Relaxed point defects in AgPNa2 (P63/mmc)

Each is one defect in a periodic cell, named by the atoms that it adds and removes. Nearby atoms may have rearranged, and its site needn't be the most stable one. Unless it was free, the lattice is the bulk crystal's, which may come from another functional.

One Ag vacancy (Ag13Na28P14), relaxed in r2SCAN:
55
Lattice="-4.5513 0 8.9934 -6.8269 -3.9415 -8.9934 9.1026 -7.8831 0" pbc="T T T"
P -4.449 -5.32 -6.754
Ag -0.003 -7.915 -6.746
Na 0.235 -10.662 -5.324
Na -2.246 -6.611 -5.259
Na -4.785 -2.75 -5.319
Na -2.183 -9.274 -3.798
Na -4.475 -5.297 -3.773
Na 2.253 -9.107 -3.743
Na 0.008 -5.25 -3.738
P -0.007 -10.526 -2.251
Ag -4.525 -7.903 -2.284
Ag 4.525 -7.871 -2.253
P -6.811 -6.571 -2.284
P -2.263 -6.566 -2.252
Ag -6.832 -3.948 -2.342
Ag -2.281 -3.943 -2.251
P -4.581 -2.637 -2.283
Ag 0.001 -7.852 -2.22
P 2.274 -6.554 -2.229
P -0.013 -2.625 -2.219
Na -2.281 -9.127 -0.761
Na -9.013 -5.28 -0.755
Na -4.573 -5.26 -0.762
Na -2.366 -1.358 -0.76
Na 2.195 -9.264 -0.709
Na 4.639 -5.306 -0.714
Na 0.003 -5.157 -0.685
Na 2.277 -6.577 0.739
Na -0.23 -10.636 0.82
Na 7.046 -6.708 0.817
Na -6.806 -6.611 0.758
Na -2.27 -6.536 0.756
Na -4.594 -2.646 0.758
Na 0 -2.354 0.816
P 2.236 -9.204 2.246
P -2.278 -9.08 2.244
Ag 0.005 -7.894 2.246
Ag 4.553 -7.877 2.245
P -4.557 -5.262 2.245
P 4.569 -5.292 2.244
Ag -6.852 -3.935 2.247
Ag -2.259 -3.937 2.246
Ag 2.256 -3.946 2.244
P -2.389 -1.382 2.245
P 0.013 -5.228 2.254
Na -2.265 -6.533 3.735
Na -4.604 -2.642 3.734
Na -0.003 -2.378 3.674
Na 2.274 -6.566 3.753
Na 2.192 -9.227 5.198
Na 0.002 -5.177 5.205
Na -2.372 -1.365 5.244
Ag 4.526 -7.9 6.801
P 2.28 -6.584 6.752
Ag -2.253 -3.954 6.771
